Relaxed surfaces of Pt2Bi3Te (P-3m1)

Miller indices refer to the conventional cell with roughly a = 8.2 Å, c = 5.6 Å. A slab's termination, or an adsorbate's site, needn't be the most stable one. Unless it was free, the lattice is the bulk crystal's, which may come from another functional.

A (0001) slab with H added as an adsorbate (12 Bi, 1 H, 8 Pt and 4 Te atoms), relaxed in r2SCAN with the first 12 atoms held:
25
Lattice="8.1441 0 0 -4.0721 7.053 0 0 0 22.9875" pbc="T T F"
Bi 0 2.372 5.958
Bi -2.017 5.867 5.958
Bi 2.017 5.867 5.958
Te 4.072 2.351 6.246
Pt 0 0 7.319
Pt -2.026 3.532 7.473
Pt 2.026 3.532 7.473
Pt 0 7.041 7.473
Te 0 4.702 8.688
Bi 1.959 1.131 8.901
Bi 6.185 1.131 8.901
Bi 4.072 4.791 8.901
Bi 0 2.188 11.563
Bi -2.178 5.959 11.563
Bi 2.178 5.959 11.563
Te 4.072 2.351 11.654
Pt 4.072 0.022 12.904
Pt 2.055 3.516 12.904
Pt 6.089 3.516 12.904
Pt 0 0 13.348
Te 0 4.702 14.118
Bi 2.209 1.275 14.519
Bi 5.935 1.275 14.519
Bi 4.072 4.502 14.519
H 0 0 14.951

A (0001) slab with H added as an adsorbate (12 Bi, 1 H, 8 Pt and 4 Te atoms), relaxed in r2SCAN with the first 12 atoms held:
25
Lattice="8.1441 0 0 -4.0721 7.053 0 0 0 22.9875" pbc="T T F"
Bi 0 2.372 5.958
Bi -2.017 5.867 5.958
Bi 2.017 5.867 5.958
Te 4.072 2.351 6.246
Pt 0 0 7.319
Pt -2.026 3.532 7.473
Pt 2.026 3.532 7.473
Pt 0 7.041 7.473
Te 0 4.702 8.688
Bi 1.959 1.131 8.901
Bi 6.185 1.131 8.901
Bi 4.072 4.791 8.901
Bi 0.166 2.393 11.383
Bi 2.088 5.95 11.565
Bi -2.204 5.905 11.723
Te 4.115 2.29 11.82
Pt 2.098 3.535 13.007
Pt 6.157 3.425 13.097
Pt -0.019 7.021 13.071
Pt 8.033 0.186 13.161
H -1.079 1.882 13.231
Te 0.057 4.662 14.298
Bi 2.044 1.231 14.544
Bi 4.09 4.765 14.477
Bi 5.895 1.05 14.817

A (0001) slab with O added as an adsorbate (12 Bi, 1 O, 8 Pt and 4 Te atoms), relaxed in r2SCAN with the first 12 atoms held:
25
Lattice="8.1441 0 0 -4.0721 7.053 0 0 0 22.9875" pbc="T T F"
Bi 0 2.372 5.958
Bi -2.017 5.867 5.958
Bi 2.017 5.867 5.958
Te 4.072 2.351 6.246
Pt 0 0 7.319
Pt -2.026 3.532 7.473
Pt 2.026 3.532 7.473
Pt 0 7.041 7.473
Te 0 4.702 8.688
Bi 1.959 1.131 8.901
Bi 6.185 1.131 8.901
Bi 4.072 4.791 8.901
Bi -0.09 2.261 11.541
Bi 2.065 5.997 11.543
Bi -2.15 5.94 11.562
Te 4.048 2.362 11.843
Pt 1.956 3.572 12.839
Pt 4.019 0.008 13.063
Pt 8.103 0.023 13.129
Pt 6.073 3.564 13.06
Te 0.048 4.671 14.213
Bi 6.07 1.195 14.51
Bi 1.989 0.807 14.808
Bi 4.36 4.918 14.801
O -2.346 6.047 15.873

A (0001) slab with O added as an adsorbate (12 Bi, 1 O, 8 Pt and 4 Te atoms), relaxed in r2SCAN with the first 12 atoms held:
25
Lattice="8.1441 0 0 -4.0721 7.053 0 0 0 22.9875" pbc="T T F"
Bi 0 2.372 5.958
Bi -2.017 5.867 5.958
Bi 2.017 5.867 5.958
Te 4.072 2.351 6.246
Pt 0 0 7.319
Pt -2.026 3.532 7.473
Pt 2.026 3.532 7.473
Pt 0 7.041 7.473
Te 0 4.702 8.688
Bi 1.959 1.131 8.901
Bi 6.185 1.131 8.901
Bi 4.072 4.791 8.901
Bi -1.871 5.782 11.279
Bi -0.187 2.233 11.723
Bi 2.045 6.098 11.723
Te 3.85 2.479 11.788
Pt -3.725 6.852 12.871
Pt 3.859 0.126 13.032
Pt 1.839 3.64 13.027
Pt 5.893 3.648 13.032
Te -0.186 4.809 14.285
Bi 1.961 1.404 14.652
Bi 5.559 1.492 14.717
Bi 3.837 4.653 14.652
O 3.818 2.498 15.541

A (0001) slab with O added as an adsorbate (12 Bi, 1 O, 8 Pt and 4 Te atoms), relaxed in r2SCAN with the first 12 atoms held:
25
Lattice="8.1441 0 0 -4.0721 7.053 0 0 0 22.9875" pbc="T T F"
Bi 0 2.372 5.958
Bi -2.017 5.867 5.958
Bi 2.017 5.867 5.958
Te 4.072 2.351 6.246
Pt 0 0 7.319
Pt -2.026 3.532 7.473
Pt 2.026 3.532 7.473
Pt 0 7.041 7.473
Te 0 4.702 8.688
Bi 1.959 1.131 8.901
Bi 6.185 1.131 8.901
Bi 4.072 4.791 8.901
Bi 0.005 2.232 11.518
Bi -2.13 5.932 11.516
Bi 2.141 5.932 11.518
Te 4.077 2.348 11.695
Pt 4.078 0.033 12.971
Pt 2.072 3.506 12.974
Pt 6.082 3.505 12.971
Pt -4.066 7.05 13.151
Te 0.003 4.7 14.067
Bi 2.075 1.19 14.507
Bi 6.08 1.192 14.508
Bi 4.079 4.661 14.507
O -0.001 4.702 15.894

A (0001) slab (12 Bi, 8 Pt and 4 Te atoms), relaxed in r2SCAN with the first 12 atoms held:
24
Lattice="8.1441 0 0 -4.0721 7.053 0 0 0 22.9875" pbc="T T F"
Bi 0 2.372 5.958
Bi -2.017 5.867 5.958
Bi 2.017 5.867 5.958
Te 4.072 2.351 6.246
Pt 0 0 7.319
Pt -2.026 3.532 7.473
Pt 2.026 3.532 7.473
Pt 0 7.041 7.473
Te 0 4.702 8.688
Bi 1.959 1.131 8.901
Bi 6.185 1.131 8.901
Bi 4.072 4.791 8.901
Bi -0.001 2.273 11.512
Bi -2.108 5.92 11.51
Bi 2.104 5.919 11.513
Te 4.071 2.352 11.735
Pt 4.07 0.013 12.961
Pt 2.046 3.521 12.967
Pt 6.096 3.523 12.961
Pt -0.002 0.002 13.076
Te -0.002 4.704 14.205
Bi 2.049 1.184 14.471
Bi 6.093 1.185 14.467
Bi 4.072 4.688 14.47

A (0001) slab with CO added as an adsorbate (12 Bi, 1 C, 1 O, 8 Pt and 4 Te atoms), relaxed in r2SCAN with the first 12 atoms held:
26
Lattice="8.1441 0 0 -4.0721 7.053 0 0 0 22.9875" pbc="T T F"
Bi 0 2.372 5.958
Bi -2.017 5.867 5.958
Bi 2.017 5.867 5.958
Te 4.072 2.351 6.246
Pt 0 0 7.319
Pt -2.026 3.532 7.473
Pt 2.026 3.532 7.473
Pt 0 7.041 7.473
Te 0 4.702 8.688
Bi 1.959 1.131 8.901
Bi 6.185 1.131 8.901
Bi 4.072 4.791 8.901
Bi 0.001 2.262 11.525
Bi -2.101 5.919 11.516
Bi 2.103 5.919 11.516
Te 4.074 2.356 11.741
Pt 4.074 0.017 12.978
Pt 2.048 3.524 12.973
Pt 6.099 3.524 12.973
Pt 4.074 7.039 13.09
Te 0.002 4.705 14.212
Bi 2.047 1.181 14.47
Bi 6.1 1.181 14.471
Bi 4.073 4.681 14.481
C 4.053 1.334 17.391
O 4.047 2.293 17.987

A (0001) slab (12 Bi, 8 Pt and 4 Te atoms), relaxed in r2SCAN+D4:
24
Lattice="8.1441 0 0 -4.0721 7.053 0 0 0 22.9895" pbc="T T F"
Bi 0 2.381 7.247
Bi -2.01 5.863 7.247
Bi 2.01 5.863 7.247
Te 4.072 2.351 7.544
Pt 0 0 8.595
Pt -2.024 3.533 8.77
Pt 2.024 3.533 8.77
Pt 0 7.039 8.77
Te 0 4.702 9.988
Bi 1.954 1.128 10.181
Bi 6.19 1.128 10.181
Bi 4.072 4.796 10.181
Bi 0 2.257 12.809
Bi -2.118 5.925 12.809
Bi 2.118 5.925 12.809
Te 4.072 2.351 13.002
Pt 4.072 0.014 14.219
Pt 2.048 3.52 14.219
Pt 6.096 3.52 14.219
Pt 0 0 14.395
Te 0 4.702 15.445
Bi 2.062 1.19 15.743
Bi 6.082 1.19 15.743
Bi 4.072 4.672 15.743

A (0001) slab with H added as an adsorbate (12 Bi, 1 H, 8 Pt and 4 Te atoms), relaxed in r2SCAN+D4 with the first 12 atoms held:
25
Lattice="8.1441 0 0 -4.0721 7.053 0 0 0 22.9895" pbc="T T F"
Bi 0 2.381 5.997
Bi -2.01 5.863 5.997
Bi 2.01 5.863 5.997
Te 4.072 2.351 6.294
Pt 0 0 7.345
Pt -2.024 3.533 7.52
Pt 2.024 3.533 7.52
Pt 0 7.039 7.52
Te 0 4.702 8.738
Bi 1.954 1.128 8.931
Bi 6.19 1.128 8.931
Bi 4.072 4.796 8.931
Bi 0 2.188 11.538
Bi -2.177 5.959 11.538
Bi 2.177 5.959 11.538
Te 4.072 2.351 11.619
Pt 4.072 0.022 12.867
Pt 2.055 3.516 12.867
Pt 6.089 3.516 12.867
Pt 0 0 13.313
Te 0 4.702 14.083
Bi 2.209 1.275 14.479
Bi 5.935 1.275 14.479
Bi 4.072 4.503 14.479
H 0 0 14.916

A (0001) slab with H added as an adsorbate (12 Bi, 1 H, 8 Pt and 4 Te atoms), relaxed in r2SCAN+D4 with the first 12 atoms held:
25
Lattice="8.1441 0 0 -4.0721 7.053 0 0 0 22.9895" pbc="T T F"
Bi 0 2.381 5.997
Bi -2.01 5.863 5.997
Bi 2.01 5.863 5.997
Te 4.072 2.351 6.294
Pt 0 0 7.345
Pt -2.024 3.533 7.52
Pt 2.024 3.533 7.52
Pt 0 7.039 7.52
Te 0 4.702 8.738
Bi 1.954 1.128 8.931
Bi 6.19 1.128 8.931
Bi 4.072 4.796 8.931
Bi 0.161 2.395 11.356
Bi 2.089 5.948 11.534
Bi -2.212 5.91 11.682
Te 4.11 2.291 11.771
Pt 6.151 3.427 13.045
Pt 2.097 3.535 12.964
Pt -0.024 7.022 13.018
Pt 8.031 0.182 13.124
H -1.087 1.882 13.194
Te 0.052 4.664 14.248
Bi 4.088 4.761 14.437
Bi 2.044 1.231 14.5
Bi 5.885 1.052 14.767

A (0001) slab with CO added as an adsorbate (12 Bi, 1 C, 1 O, 8 Pt and 4 Te atoms), relaxed in r2SCAN+D4 with the first 12 atoms held:
26
Lattice="8.1441 0 0 -4.0721 7.053 0 0 0 22.9895" pbc="T T F"
Bi 0 2.381 5.997
Bi -2.01 5.863 5.997
Bi 2.01 5.863 5.997
Te 4.072 2.351 6.294
Pt 0 0 7.345
Pt -2.024 3.533 7.52
Pt 2.024 3.533 7.52
Pt 0 7.039 7.52
Te 0 4.702 8.738
Bi 1.954 1.128 8.931
Bi 6.19 1.128 8.931
Bi 4.072 4.796 8.931
Bi 0.022 2.258 11.494
Bi -2.105 5.943 11.494
Bi 2.106 5.917 11.502
Te 4.067 2.348 11.707
Pt 6.104 3.524 12.907
Pt 4.077 0.014 12.954
Pt 2.051 3.523 12.954
Pt 4.069 7.051 13.079
Te -0.016 4.693 14.163
Bi 6.102 1.194 14.436
Bi 4.085 4.687 14.437
Bi 2.057 1.187 14.464
C 2.104 5.919 16.562
O 1.879 5.793 17.664

A (0001) slab (12 Bi, 8 Pt and 4 Te atoms), relaxed in HSE06+D4 with the first 12 atoms held:
24
Lattice="8.1441 0 0 -4.0721 7.053 0 0 0 22.9895" pbc="T T F"
Bi 0 2.381 5.997
Bi -2.01 5.863 5.997
Bi 2.01 5.863 5.997
Te 4.072 2.351 6.294
Pt 0 0 7.345
Pt -2.024 3.533 7.52
Pt 2.024 3.533 7.52
Pt 0 7.039 7.52
Te 0 4.702 8.738
Bi 1.954 1.128 8.931
Bi 6.19 1.128 8.931
Bi 4.072 4.796 8.931
Bi 0 2.229 11.421
Bi -2.141 5.938 11.421
Bi 2.141 5.938 11.421
Te 4.072 2.351 11.574
Pt 4.072 0.01 12.742
Pt 2.045 3.522 12.742
Pt 6.1 3.522 12.742
Pt 0 0 12.991
Te 0 4.702 13.944
Bi 2.08 1.201 14.251
Bi 6.064 1.201 14.251
Bi 4.072 4.651 14.251

A (0001) slab with H added as an adsorbate (12 Bi, 1 H, 8 Pt and 4 Te atoms), relaxed in HSE06+D4 with the first 12 atoms held:
25
Lattice="8.1441 0 0 -4.0721 7.053 0 0 0 22.9895" pbc="T T F"
Bi 0 2.381 5.997
Bi -2.01 5.863 5.997
Bi 2.01 5.863 5.997
Te 4.072 2.351 6.294
Pt 0 0 7.345
Pt -2.024 3.533 7.52
Pt 2.024 3.533 7.52
Pt 0 7.039 7.52
Te 0 4.702 8.738
Bi 1.954 1.128 8.931
Bi 6.19 1.128 8.931
Bi 4.072 4.796 8.931
Bi 0 2.171 11.427
Bi -2.192 5.967 11.427
Bi 2.192 5.967 11.427
Te 4.072 2.351 11.513
Pt 4.072 0.017 12.692
Pt 2.05 3.518 12.692
Pt 6.094 3.518 12.692
Pt 0 0 13.202
Te 0 4.702 13.868
Bi 2.219 1.281 14.289
Bi 5.925 1.281 14.289
Bi 4.072 4.491 14.289
H 0 0 14.807

A (0001) slab with CO added as an adsorbate (12 Bi, 1 C, 1 O, 8 Pt and 4 Te atoms), relaxed in HSE06+D4 with the first 12 atoms held:
26
Lattice="8.1441 0 0 -4.0721 7.053 0 0 0 22.9895" pbc="T T F"
Bi 0 2.381 5.997
Bi -2.01 5.863 5.997
Bi 2.01 5.863 5.997
Te 4.072 2.351 6.294
Pt 0 0 7.345
Pt -2.024 3.533 7.52
Pt 2.024 3.533 7.52
Pt 0 7.039 7.52
Te 0 4.702 8.738
Bi 1.954 1.128 8.931
Bi 6.19 1.128 8.931
Bi 4.072 4.796 8.931
Bi 0.025 2.237 11.449
Bi -2.124 5.959 11.449
Bi 2.14 5.939 11.468
Te 4.063 2.346 11.623
Pt 4.08 0.014 12.817
Pt 2.052 3.527 12.817
Pt 6.104 3.526 12.751
Pt 0.007 0.006 13.031
Te -0.018 4.692 13.981
Bi 2.08 1.202 14.318
Bi 6.089 1.218 14.286
Bi 4.099 4.667 14.286
C 1.936 5.81 16.48
O 1.646 5.631 17.552

A (0001) slab with S added as an adsorbate (12 Bi, 8 Pt, 1 S and 4 Te atoms), relaxed in r2SCAN+D4 with the first 12 atoms held:
25
Lattice="8.1441 0 0 -4.0721 7.053 0 0 0 22.9895" pbc="T T F"
Bi 0 2.381 5.997
Bi -2.01 5.863 5.997
Bi 2.01 5.863 5.997
Te 4.072 2.351 6.294
Pt 0 0 7.345
Pt -2.024 3.533 7.52
Pt 2.024 3.533 7.52
Pt 0 7.039 7.52
Te 0 4.702 8.738
Bi 1.954 1.128 8.931
Bi 6.19 1.128 8.931
Bi 4.072 4.796 8.931
Bi 0 2.196 11.517
Bi -2.17 5.955 11.517
Bi 2.17 5.955 11.517
Te 4.072 2.351 11.687
Pt -2.005 3.545 12.899
Pt 2.005 3.545 12.899
Pt 0 7.017 12.899
Pt 0 0 13.211
Te 0 4.702 14.143
Bi 2.194 1.267 14.484
Bi 5.95 1.267 14.484
Bi 4.072 4.519 14.484
S 0 0 15.668

A (0001) slab with S added as an adsorbate (12 Bi, 8 Pt, 1 S and 4 Te atoms), relaxed in r2SCAN+D4 with the first 12 atoms held:
25
Lattice="8.1441 0 0 -4.0721 7.053 0 0 0 22.9895" pbc="T T F"
Bi 0 2.381 5.997
Bi -2.01 5.863 5.997
Bi 2.01 5.863 5.997
Te 4.072 2.351 6.294
Pt 0 0 7.345
Pt -2.024 3.533 7.52
Pt 2.024 3.533 7.52
Pt 0 7.039 7.52
Te 0 4.702 8.738
Bi 1.954 1.128 8.931
Bi 6.19 1.128 8.931
Bi 4.072 4.796 8.931
Bi 0 2.243 11.506
Bi -2.095 5.852 11.504
Bi 2.095 5.852 11.504
Te 4.072 2.316 11.823
Pt -2.012 3.507 13.019
Pt 2.012 3.507 13.019
Pt 0 6.977 12.99
Pt 4.072 6.981 13.002
Te 0 4.705 14.254
Bi 4.072 4.676 14.466
Bi 1.803 1.229 14.609
Bi 6.341 1.229 14.609
S 0 1.696 16.422

A (0001) slab with S added as an adsorbate (12 Bi, 8 Pt, 1 S and 4 Te atoms), relaxed in r2SCAN+D4 with the first 12 atoms held:
25
Lattice="8.1441 0 0 -4.0721 7.053 0 0 0 22.9895" pbc="T T F"
Bi 0 2.381 5.997
Bi -2.01 5.863 5.997
Bi 2.01 5.863 5.997
Te 4.072 2.351 6.294
Pt 0 0 7.345
Pt -2.024 3.533 7.52
Pt 2.024 3.533 7.52
Pt 0 7.039 7.52
Te 0 4.702 8.738
Bi 1.954 1.128 8.931
Bi 6.19 1.128 8.931
Bi 4.072 4.796 8.931
Bi 0.008 2.394 11.488
Bi -1.993 5.861 11.489
Bi 2.023 5.869 11.486
Te 4.076 2.354 11.946
Pt 0.019 0.009 12.73
Pt -1.965 3.566 13.141
Pt 1.978 3.569 13.137
Pt 0.008 6.979 13.138
Te 0.006 4.705 14.423
Bi 1.883 1.087 14.462
Bi 6.288 1.079 14.456
Bi 4.079 4.902 14.455
S 0.002 0.001 16.25

A (0001) slab with S added as an adsorbate (12 Bi, 8 Pt, 1 S and 4 Te atoms), relaxed in r2SCAN+D4 with the first 12 atoms held:
25
Lattice="8.1441 0 0 -4.0721 7.053 0 0 0 22.9895" pbc="T T F"
Bi 0 2.381 5.997
Bi -2.01 5.863 5.997
Bi 2.01 5.863 5.997
Te 4.072 2.351 6.294
Pt 0 0 7.345
Pt -2.024 3.533 7.52
Pt 2.024 3.533 7.52
Pt 0 7.039 7.52
Te 0 4.702 8.738
Bi 1.954 1.128 8.931
Bi 6.19 1.128 8.931
Bi 4.072 4.796 8.931
Bi 0.003 2.244 11.433
Bi -2.158 5.963 11.51
Bi 2.138 5.966 11.576
Te 4.054 2.238 11.718
Pt 6.068 3.503 12.819
Pt 2.063 3.473 12.892
Pt 4.049 0.025 13.109
Pt 0.031 0.082 13.156
Te -0.027 4.57 14.041
Bi 4.083 4.672 14.383
Bi 2.04 1.278 14.582
Bi 6.231 1.382 14.586
S -0.314 3.481 16.132

A (0001) slab with S added as an adsorbate (12 Bi, 8 Pt, 1 S and 4 Te atoms), relaxed in HSE06+D4 with the first 12 atoms held:
25
Lattice="8.1441 0 0 -4.0721 7.053 0 0 0 22.9895" pbc="T T F"
Bi 0 2.381 5.997
Bi -2.01 5.863 5.997
Bi 2.01 5.863 5.997
Te 4.072 2.351 6.294
Pt 0 0 7.345
Pt -2.024 3.533 7.52
Pt 2.024 3.533 7.52
Pt 0 7.039 7.52
Te 0 4.702 8.738
Bi 1.954 1.128 8.931
Bi 6.19 1.128 8.931
Bi 4.072 4.796 8.931
Bi 0 2.188 11.418
Bi -2.177 5.959 11.418
Bi 2.177 5.959 11.418
Te 4.072 2.351 11.589
Pt -2.005 3.544 12.725
Pt 2.005 3.544 12.725
Pt 0 7.018 12.725
Pt 0 0 13.095
Te 0 4.702 13.92
Bi 2.185 1.261 14.299
Bi 5.96 1.261 14.299
Bi 4.072 4.531 14.299
S 0 0 15.54

A (0001) slab with S added as an adsorbate (12 Bi, 8 Pt, 1 S and 4 Te atoms), relaxed in r2SCAN with the first 12 atoms held:
25
Lattice="8.1441 0 0 -4.0721 7.053 0 0 0 22.9875" pbc="T T F"
Bi 0 2.372 5.958
Bi -2.017 5.867 5.958
Bi 2.017 5.867 5.958
Te 4.072 2.351 6.246
Pt 0 0 7.319
Pt -2.026 3.532 7.473
Pt 2.026 3.532 7.473
Pt 0 7.041 7.473
Te 0 4.702 8.688
Bi 1.959 1.131 8.901
Bi 6.185 1.131 8.901
Bi 4.072 4.791 8.901
Bi 0 2.195 11.545
Bi -2.171 5.956 11.545
Bi 2.171 5.956 11.545
Te 4.072 2.351 11.721
Pt -2.005 3.544 12.935
Pt 2.005 3.544 12.935
Pt 0 7.017 12.935
Pt 0 0 13.25
Te 0 4.702 14.18
Bi 2.193 1.266 14.524
Bi 5.951 1.266 14.524
Bi 4.072 4.521 14.524
S 0 0 15.712

A (0001) slab with S added as an adsorbate (12 Bi, 8 Pt, 1 S and 4 Te atoms), relaxed in r2SCAN with the first 12 atoms held:
25
Lattice="8.1441 0 0 -4.0721 7.053 0 0 0 22.9875" pbc="T T F"
Bi 0 2.372 5.958
Bi -2.017 5.867 5.958
Bi 2.017 5.867 5.958
Te 4.072 2.351 6.246
Pt 0 0 7.319
Pt -2.026 3.532 7.473
Pt 2.026 3.532 7.473
Pt 0 7.041 7.473
Te 0 4.702 8.688
Bi 1.959 1.131 8.901
Bi 6.185 1.131 8.901
Bi 4.072 4.791 8.901
Bi 0 2.237 11.53
Bi -2.097 5.846 11.537
Bi 2.097 5.846 11.537
Te 4.072 2.309 11.866
Pt 0 6.967 13.029
Pt 4.072 6.983 13.039
Pt -2.011 3.499 13.063
Pt 2.011 3.499 13.063
Te 0 4.698 14.299
Bi 4.072 4.676 14.502
Bi 1.798 1.222 14.659
Bi 6.346 1.222 14.659
S 0 1.674 16.482

A (0001) slab with S added as an adsorbate (12 Bi, 8 Pt, 1 S and 4 Te atoms), relaxed in r2SCAN with the first 12 atoms held:
25
Lattice="8.1441 0 0 -4.0721 7.053 0 0 0 22.9875" pbc="T T F"
Bi 0 2.372 5.958
Bi -2.017 5.867 5.958
Bi 2.017 5.867 5.958
Te 4.072 2.351 6.246
Pt 0 0 7.319
Pt -2.026 3.532 7.473
Pt 2.026 3.532 7.473
Pt 0 7.041 7.473
Te 0 4.702 8.688
Bi 1.959 1.131 8.901
Bi 6.185 1.131 8.901
Bi 4.072 4.791 8.901
Bi 0 2.386 11.512
Bi -2.006 5.86 11.512
Bi 2.006 5.86 11.512
Te 4.072 2.351 11.993
Pt 0 0 12.759
Pt -1.97 3.565 13.18
Pt 1.97 3.565 13.18
Pt 0 6.976 13.18
Bi 1.863 1.075 14.495
Bi 6.281 1.075 14.495
Te 0 4.702 14.468
Bi 4.072 4.902 14.495
S 0 0 16.299

A (0001) slab with S added as an adsorbate (12 Bi, 8 Pt, 1 S and 4 Te atoms), relaxed in r2SCAN with the first 12 atoms held:
25
Lattice="8.1441 0 0 -4.0721 7.053 0 0 0 22.9875" pbc="T T F"
Bi 0 2.372 5.958
Bi -2.017 5.867 5.958
Bi 2.017 5.867 5.958
Te 4.072 2.351 6.246
Pt 0 0 7.319
Pt -2.026 3.532 7.473
Pt 2.026 3.532 7.473
Pt 0 7.041 7.473
Te 0 4.702 8.688
Bi 1.959 1.131 8.901
Bi 6.185 1.131 8.901
Bi 4.072 4.791 8.901
Bi 2.122 5.938 11.449
Bi -0.012 2.202 11.538
Bi -2.166 5.929 11.605
Te 4.176 2.396 11.758
Pt 4.108 0.056 12.936
Pt 2.071 3.509 12.856
Pt 6.104 3.494 13.139
Pt 3.972 7.039 13.191
Te 0.126 4.75 14.084
Bi 2.047 1.201 14.417
Bi 6.017 1.145 14.624
Bi 3.795 4.721 14.649
S 1.276 5.007 16.171

A (0001) slab with CH3 added as an adsorbate (12 Bi, 1 C, 3 H, 8 Pt and 4 Te atoms), relaxed in r2SCAN with the first 12 atoms held:
28
Lattice="8.1441 0 0 -4.0721 7.053 0 0 0 22.9875" pbc="T T F"
Bi 0 2.372 5.958
Bi -2.017 5.867 5.958
Bi 2.017 5.867 5.958
Te 4.072 2.351 6.246
Pt 0 0 7.319
Pt -2.026 3.532 7.473
Pt 2.026 3.532 7.473
Pt 0 7.041 7.473
Te 0 4.702 8.688
Bi 1.959 1.131 8.901
Bi 6.185 1.131 8.901
Bi 4.072 4.791 8.901
Bi -0.052 2.228 11.516
Bi -2.17 5.892 11.519
Bi 2.021 5.87 11.526
Te 4.042 2.332 11.738
Pt 2.006 3.522 13.002
Pt 6.065 3.499 12.971
Pt -0.018 7.027 13.006
Pt 3.95 6.983 13.101
Te -0.046 4.673 14.233
Bi 1.966 1.137 14.412
Bi 6.036 1.181 14.519
Bi 4.041 4.635 14.516
C 1.974 1.177 16.723
H 1.133 1.786 17.046
H 1.873 0.153 17.074
H 2.916 1.61 17.051

A (0001) slab with OH added as an adsorbate (12 Bi, 1 H, 1 O, 8 Pt and 4 Te atoms), relaxed in r2SCAN with the first 12 atoms held:
26
Lattice="8.1441 0 0 -4.0721 7.053 0 0 0 22.9875" pbc="T T F"
Bi 0 2.372 5.958
Bi -2.017 5.867 5.958
Bi 2.017 5.867 5.958
Te 4.072 2.351 6.246
Pt 0 0 7.319
Pt -2.026 3.532 7.473
Pt 2.026 3.532 7.473
Pt 0 7.041 7.473
Te 0 4.702 8.688
Bi 1.959 1.131 8.901
Bi 6.185 1.131 8.901
Bi 4.072 4.791 8.901
Bi 0.052 2.267 11.508
Bi 2.085 5.906 11.51
Bi -2.083 5.964 11.508
Te 4.107 2.371 11.838
Pt 0.006 0.003 13.03
Pt 2.039 3.545 13.027
Pt -1.991 3.552 12.983
Pt 0.017 7.046 13.027
Te -0.018 4.692 14.252
Bi 2.028 1.171 14.472
Bi 6.143 1.01 14.571
Bi 3.946 4.815 14.571
O 2.651 6.233 15.982
H 1.952 5.829 16.51

A (0001) slab with OH added as an adsorbate (12 Bi, 1 H, 1 O, 8 Pt and 4 Te atoms), relaxed in r2SCAN with the first 12 atoms held:
26
Lattice="8.1441 0 0 -4.0721 7.053 0 0 0 22.9875" pbc="T T F"
Bi 0 2.372 5.958
Bi -2.017 5.867 5.958
Bi 2.017 5.867 5.958
Te 4.072 2.351 6.246
Pt 0 0 7.319
Pt -2.026 3.532 7.473
Pt 2.026 3.532 7.473
Pt 0 7.041 7.473
Te 0 4.702 8.688
Bi 1.959 1.131 8.901
Bi 6.185 1.131 8.901
Bi 4.072 4.791 8.901
Bi 0.031 2.236 11.533
Bi -2.047 5.887 11.485
Bi 2.143 5.911 11.526
Te 4.077 2.354 11.744
Pt 2.056 3.519 12.985
Pt -2.032 3.557 12.996
Pt -0.017 7.04 12.995
Pt -3.95 6.975 13.106
Te 0.015 4.694 14.235
Bi 6.14 1.124 14.377
Bi 2.091 1.193 14.521
Bi 4.087 4.647 14.532
O 5.85 0.927 16.484
H 6.599 1.282 16.976

A (0001) slab with H added as an adsorbate (12 Bi, 1 H, 8 Pt and 4 Te atoms), relaxed in r2SCAN with the first 12 atoms held:
25
Lattice="8.1211 0 0 -4.0605 7.0331 0 0 0 22.9935" pbc="T T F"
Bi 0 2.368 5.946
Bi -2.01 5.849 5.946
Bi 2.01 5.849 5.946
Te 4.061 2.344 6.234
Pt 0 0 7.317
Pt -2.02 3.523 7.47
Pt 2.02 3.523 7.47
Pt 0 7.021 7.47
Te 0 4.689 8.696
Bi 1.954 1.128 8.909
Bi 6.167 1.128 8.909
Bi 4.061 4.777 8.909
Bi 0 2.185 11.572
Bi -2.168 5.941 11.572
Bi 2.168 5.941 11.572
Te 4.061 2.344 11.667
Pt 4.061 0.022 12.924
Pt 2.049 3.506 12.924
Pt 6.072 3.506 12.924
Pt 0 0 13.358
Te 0 4.689 14.148
Bi 2.205 1.273 14.549
Bi 5.916 1.273 14.549
Bi 4.061 4.486 14.549
H 0 0 14.962

A (0001) slab with O added as an adsorbate (12 Bi, 1 O, 8 Pt and 4 Te atoms), relaxed in r2SCAN with the first 12 atoms held:
25
Lattice="8.1211 0 0 -4.0605 7.0331 0 0 0 22.9935" pbc="T T F"
Bi 0 2.368 5.946
Bi -2.01 5.849 5.946
Bi 2.01 5.849 5.946
Te 4.061 2.344 6.234
Pt 0 0 7.317
Pt -2.02 3.523 7.47
Pt 2.02 3.523 7.47
Pt 0 7.021 7.47
Te 0 4.689 8.696
Bi 1.954 1.128 8.909
Bi 6.167 1.128 8.909
Bi 4.061 4.777 8.909
Bi -2.149 5.837 11.548
Bi 2.149 5.837 11.548
Bi 0 2.225 11.569
Te 4.061 2.333 11.853
Pt 0 6.955 12.856
Pt 2.012 3.48 13.08
Pt 6.109 3.48 13.08
Pt 4.061 6.994 13.146
Te 0 4.761 14.241
Bi 4.061 4.654 14.542
Bi 1.699 1.322 14.826
Bi 6.422 1.322 14.826
O 0 2.002 15.895

A (0001) slab with O added as an adsorbate (12 Bi, 1 O, 8 Pt and 4 Te atoms), relaxed in r2SCAN with the first 12 atoms held:
25
Lattice="8.1211 0 0 -4.0605 7.0331 0 0 0 22.9935" pbc="T T F"
Bi 0 2.368 5.946
Bi -2.01 5.849 5.946
Bi 2.01 5.849 5.946
Te 4.061 2.344 6.234
Pt 0 0 7.317
Pt -2.02 3.523 7.47
Pt 2.02 3.523 7.47
Pt 0 7.021 7.47
Te 0 4.689 8.696
Bi 1.954 1.128 8.909
Bi 6.167 1.128 8.909
Bi 4.061 4.777 8.909
Bi -1.847 5.755 11.271
Bi -0.167 2.215 11.714
Bi 2.058 6.07 11.714
Te 3.857 2.462 11.784
Pt -3.693 6.821 12.878
Pt 3.866 0.115 13.032
Pt 1.849 3.621 13.03
Pt 5.894 3.627 13.032
Te -0.171 4.788 14.295
Bi 1.973 1.394 14.664
Bi 5.576 1.469 14.717
Bi 3.84 4.627 14.664
O 3.834 2.475 15.549
